Relaxed point defects in Hf3SiO8 (I-42m)

Each is one defect in a periodic cell, named by the atoms that it adds and removes. Nearby atoms may have rearranged, and its site needn't be the most stable one. Unless it was free, the lattice is the bulk crystal's, which may come from another functional.

One O vacancy (Hf24O63Si8), relaxed in HSE06:
95
Lattice="-9.8689 0 0 0 -9.8689 0 -4.9345 -4.9345 10.4049" pbc="T T T"
Hf -9.864 -9.86 0.005
Si -7.398 -7.397 0.021
Hf -4.942 -4.941 0.003
O -6.401 -8.412 0.889
O -1.442 -8.374 0.87
O -8.415 -6.4 0.889
O -3.479 -6.4 0.864
O -6.4 -3.475 0.864
O -1.457 -3.452 0.861
O -3.456 -1.457 0.861
O -8.38 -1.443 0.87
O -8.943 -8.943 1.747
O -3.993 -8.934 1.686
O -5.883 -5.881 1.706
O -0.959 -5.844 1.666
O -8.935 -3.993 1.685
O -4.001 -4 1.674
O -5.848 -0.956 1.666
O -0.937 -0.934 1.67
Hf -7.383 -9.911 2.568
Hf -2.467 -9.89 2.61
Hf -9.915 -7.381 2.565
Hf -4.96 -7.432 2.619
Hf -7.433 -4.96 2.621
Hf -2.495 -4.942 2.611
Hf -9.892 -2.466 2.605
Hf -4.945 -2.493 2.608
O -8.346 -11.406 3.511
O -3.418 -11.408 3.519
O -6.53 -8.363 3.541
O -11.409 -8.341 3.512
O -8.368 -6.528 3.542
O -3.423 -6.479 3.516
O -11.411 -3.413 3.518
O -6.482 -3.42 3.516
O -10.877 -10.868 4.328
O -5.946 -10.882 4.323
O -3.961 -8.865 4.324
O -10.887 -5.94 4.323
O -5.952 -5.947 4.346
O -8.868 -3.957 4.323
O -3.943 -3.941 4.323
Si -9.772 -9.767 5.085
Hf -12.321 -12.316 5.199
Hf -7.42 -12.328 5.208
Si -4.95 -9.876 5.2
Hf -12.332 -7.415 5.208
Hf -7.383 -7.38 5.236
Si -9.879 -4.945 5.2
Si -4.939 -4.936 5.208
O -8.856 -10.865 6.055
O -3.936 -10.868 6.068
O -5.946 -8.87 6.073
O -10.866 -8.849 6.056
O -8.874 -5.943 6.072
O -3.94 -5.941 6.077
O -10.871 -3.93 6.068
O -5.943 -3.934 6.076
O -11.41 -11.405 6.891
O -6.457 -11.4 6.88
O -8.341 -8.338 6.868
O -3.41 -8.339 6.883
O -11.405 -6.452 6.88
O -6.464 -6.459 6.895
O -8.343 -3.407 6.883
O -3.405 -3.402 6.887
Hf -9.871 -12.324 7.786
Hf -4.929 -12.327 7.803
Hf -12.33 -9.867 7.788
Hf -7.411 -9.875 7.789
Hf -9.879 -7.409 7.786
Hf -4.926 -7.392 7.813
Hf -12.33 -4.924 7.806
Hf -7.397 -4.921 7.816
O -10.799 -13.855 8.724
O -5.861 -13.857 8.727
O -13.859 -10.798 8.724
O -8.936 -10.808 8.718
O -10.81 -8.934 8.719
O -5.877 -8.926 8.711
O -13.859 -5.859 8.727
O -8.93 -5.876 8.711
O -8.383 -13.351 9.535
O -6.403 -11.321 9.524
O -13.35 -8.384 9.534
O -8.404 -8.404 9.525
O -11.325 -6.399 9.525
O -6.391 -6.389 9.524
O -13.336 -13.337 9.563
O -11.333 -11.331 9.554
Si -7.399 -12.326 10.401
Hf -4.943 -9.848 10.395
Si -12.328 -7.397 10.401
Si -7.398 -7.396 10.389
Hf -9.848 -4.939 10.395

One O vacancy (Hf24O63Si8, charge -1, atomic moments summing to 0.7 μB), relaxed in HSE06:
95
Lattice="-9.8689 0 0 0 -9.8689 0 -4.9345 -4.9345 10.4049" pbc="T T T"
Hf -9.862 -9.857 0.003
Hf -4.916 -9.845 -0.001
Si -7.384 -7.38 -0.001
Hf -9.85 -4.913 0
O -6.381 -8.384 0.861
O -1.445 -8.381 0.866
O -8.393 -6.382 0.861
O -3.45 -6.372 0.865
O -6.372 -3.442 0.865
O -1.439 -3.436 0.871
O -8.39 -1.447 0.867
O -3.446 -1.44 0.871
O -3.991 -8.917 1.693
O -5.87 -5.864 1.662
O -0.94 -5.842 1.677
O -8.919 -3.99 1.694
O -3.989 -3.987 1.685
O -5.848 -0.933 1.678
O -0.934 -0.927 1.665
O -8.938 -8.937 1.76
Hf -7.393 -9.91 2.613
Hf -2.471 -9.889 2.606
Hf -9.914 -7.389 2.606
Hf -4.966 -7.399 2.618
Hf -7.403 -4.963 2.624
Hf -2.482 -4.945 2.616
Hf -9.894 -2.466 2.599
Hf -4.948 -2.477 2.611
O -8.348 -11.435 3.513
O -3.411 -11.408 3.52
O -6.498 -8.357 3.499
O -11.435 -8.344 3.513
O -8.362 -6.498 3.499
O -3.41 -6.48 3.515
O -11.408 -3.408 3.52
O -6.48 -3.406 3.515
O -10.867 -10.861 4.317
O -5.934 -10.893 4.326
O -3.963 -8.872 4.344
O -10.898 -5.929 4.327
O -5.937 -5.931 4.26
O -8.869 -3.966 4.345
O -3.939 -3.941 4.332
Si -9.766 -9.765 5.098
Hf -12.324 -12.321 5.202
Si -4.948 -9.887 5.217
Hf -7.505 -7.503 5.181
Hf -2.476 -7.429 5.211
Si -4.96 -4.957 5.174
Si -9.889 -4.946 5.217
Hf -7.431 -2.474 5.211
O -8.891 -10.906 6.061
O -3.932 -10.889 6.069
O -10.903 -8.884 6.062
O -5.928 -8.921 6.129
O -3.974 -5.964 6.061
O -8.928 -5.931 6.13
O -5.962 -3.968 6.061
O -10.887 -3.926 6.068
O -11.42 -11.415 6.894
O -6.463 -11.43 6.883
O -8.386 -8.387 6.9
O -3.414 -8.342 6.891
O -11.434 -6.458 6.884
O -6.504 -6.499 6.874
O -8.343 -3.414 6.891
O -3.415 -3.415 6.89
Hf -9.859 -12.307 7.783
Hf -4.925 -12.329 7.808
Hf -12.31 -9.856 7.788
Hf -7.376 -9.873 7.785
Hf -9.874 -7.374 7.778
Hf -4.955 -7.391 7.778
Hf -7.393 -4.952 7.784
Hf -12.332 -4.923 7.814
O -5.866 -13.864 8.717
O -10.797 -13.849 8.714
O -13.855 -10.796 8.715
O -8.917 -10.794 8.718
O -10.795 -8.912 8.718
O -5.867 -8.919 8.733
O -13.869 -5.866 8.717
O -8.925 -5.866 8.733
O -8.398 -13.323 9.547
O -11.323 -11.314 9.526
O -6.383 -11.326 9.526
O -13.323 -8.399 9.547
O -8.391 -8.392 9.547
O -11.335 -6.374 9.528
O -6.392 -6.383 9.522
O -13.333 -13.334 9.562
Si -7.391 -12.318 10.403
Hf -9.853 -9.848 10.397
Si -12.322 -7.387 10.403
Si -7.388 -7.384 10.403

One O vacancy (Hf24O63Si8, charge -2), relaxed in HSE06:
95
Lattice="-9.8689 0 0 0 -9.8689 0 -4.9345 -4.9345 10.4049" pbc="T T T"
Hf -9.865 -9.862 0.008
Hf -4.939 -9.837 0.009
Si -2.464 -7.396 0.001
Hf -9.842 -4.936 0.007
Si -7.401 -2.461 0.001
Si -2.457 -2.452 0.003
O -6.372 -8.368 0.847
O -8.378 -6.375 0.847
O -1.47 -8.415 0.86
O -3.444 -6.37 0.866
O -6.372 -3.437 0.867
O -1.443 -3.445 0.871
O -8.426 -1.474 0.859
O -3.452 -1.441 0.871
O -5.862 -5.855 1.641
O -0.942 -0.936 1.649
O -4.002 -8.914 1.694
O -0.932 -5.852 1.688
O -8.919 -4.002 1.695
O -3.986 -3.983 1.695
O -5.857 -0.924 1.692
O -8.943 -8.944 1.791
Hf -2.465 -9.875 2.591
Hf -4.951 -7.372 2.616
Hf -7.377 -4.947 2.624
Hf -2.458 -4.935 2.619
Hf -9.881 -2.462 2.583
Hf -4.939 -2.453 2.618
Hf -7.4 -9.895 2.684
Hf -9.899 -7.397 2.671
O -8.34 -11.478 3.507
O -3.389 -11.395 3.517
O -11.477 -8.333 3.506
O -6.468 -8.326 3.496
O -8.333 -6.471 3.494
O -3.397 -6.463 3.518
O -11.395 -3.388 3.517
O -6.465 -3.392 3.519
O -5.908 -5.9 4.22
O -5.888 -10.908 4.324
O -10.839 -10.833 4.3
O -3.962 -8.86 4.35
O -10.911 -5.89 4.325
O -3.919 -3.92 4.343
O -8.856 -3.968 4.351
Si -9.736 -9.735 5.103
Hf -7.599 -7.601 5.129
Hf -12.307 -12.305 5.2
Hf -7.434 -12.328 5.21
Si -4.935 -9.881 5.221
Hf -12.333 -7.43 5.21
Si -9.883 -4.935 5.221
Si -4.951 -4.947 5.162
O -8.937 -10.942 6.084
O -3.911 -10.876 6.068
O -10.938 -8.926 6.082
O -5.911 -8.927 6.146
O -3.975 -5.956 6.058
O -8.935 -5.916 6.148
O -5.955 -3.968 6.06
O -10.876 -3.906 6.065
O -11.431 -11.426 6.904
O -6.456 -11.433 6.877
O -8.413 -8.413 6.909
O -3.413 -8.328 6.898
O -11.439 -6.451 6.879
O -6.525 -6.519 6.853
O -8.33 -3.413 6.897
O -3.414 -3.413 6.895
Hf -9.855 -12.303 7.777
Hf -4.932 -12.346 7.811
Hf -12.308 -9.852 7.782
Hf -7.37 -9.881 7.775
Hf -9.883 -7.366 7.769
Hf -4.982 -7.4 7.756
Hf -7.403 -4.978 7.762
Hf -12.349 -4.928 7.818
O -10.807 -13.856 8.705
O -5.875 -13.881 8.711
O -13.861 -10.808 8.705
O -8.91 -10.791 8.721
O -10.793 -8.904 8.719
O -5.87 -8.93 8.737
O -13.885 -5.876 8.711
O -8.935 -5.869 8.738
O -8.421 -13.316 9.55
O -11.32 -11.31 9.51
O -6.38 -11.349 9.528
O -13.316 -8.424 9.549
O -11.355 -6.373 9.531
O -6.4 -6.393 9.515
O -13.337 -13.34 9.567
O -8.393 -8.391 9.553
Si -12.313 -12.31 10.394
Hf -9.845 -9.839 10.395
